Relaxed structures from a DFT study of perovskite SrTiO3 with 4 Ca for Sr in 8 formula units; one quasi-random cell, (001) film at -3% biaxial strain

They can include metastable forms, forms that only their symmetry keeps from distorting, and reference structures, such as a clean host or a free molecule. Many lattices were held, and may come from another functional. Learned potentials proposed many of the starting structures, and made any amorphous part.

A crystal, started in the perovskite structure (CaSrTi2O6), relaxed in PBEsol while clamped as a (001) film:
{"group": "P4_2mc", "cell": {"a": 7.494, "c": 8.192}, "sites": [["Ca", "2b", 0.5, 0.5, 0.0091], ["Ca", "2c", 0, 0.5, 0.0703], ["O", "4d", 0, 0.2347, 0.2677], ["O", "4d", 0, 0.2625, 0.7048], ["O", "4e", 0.2371, 0.5, 0.276], ["O", "4e", 0.2737, 0.5, 0.6988], ["O", "8f", 0.217, 0.2905, 0.987], ["Sr", "2a", 0, 0, 0.019], ["Sr", "2c", 0, 0.5, 0.5024], ["Ti", "8f", 0.2439, 0.2597, 0.7706]]}

A crystal, started in the perovskite structure (CaSrTi2O6), relaxed in r2SCAN+rVV10 while clamped as a (001) film:
{"group": "P4_2mc", "cell": {"a": 7.503, "c": 8.182}, "sites": [["Ca", "2b", 0.5, 0.5, 0.0064], ["Ca", "2c", 0, 0.5, 0.0674], ["O", "4d", 0, 0.2342, 0.2672], ["O", "4d", 0, 0.2636, 0.7072], ["O", "4e", 0.236, 0.5, 0.2755], ["O", "4e", 0.2752, 0.5, 0.7011], ["O", "8f", 0.2188, 0.2894, 0.9875], ["Sr", "2a", 0, 0, 0.0178], ["Sr", "2c", 0, 0.5, 0.5019], ["Ti", "8f", 0.2444, 0.2595, 0.77]]}

A crystal, started in the perovskite structure (CaSrTi2O6), relaxed in LDA while clamped as a (001) film:
{"group": "P4_2mc", "cell": {"a": 7.416, "c": 8.047}, "sites": [["Ca", "2b", 0.5, 0.5, 0.4993], ["Ca", "2c", 0, 0.5, 0.0662], ["O", "4d", 0, 0.2285, 0.267], ["O", "4d", 0, 0.268, 0.7064], ["O", "4e", 0.2289, 0.5, 0.277], ["O", "4e", 0.2832, 0.5, 0.7018], ["O", "8f", 0.219, 0.2893, 0.99], ["Sr", "2a", 0, 0, 0.0191], ["Sr", "2c", 0, 0.5, 0.5018], ["Ti", "8f", 0.245, 0.2589, 0.7688]]}
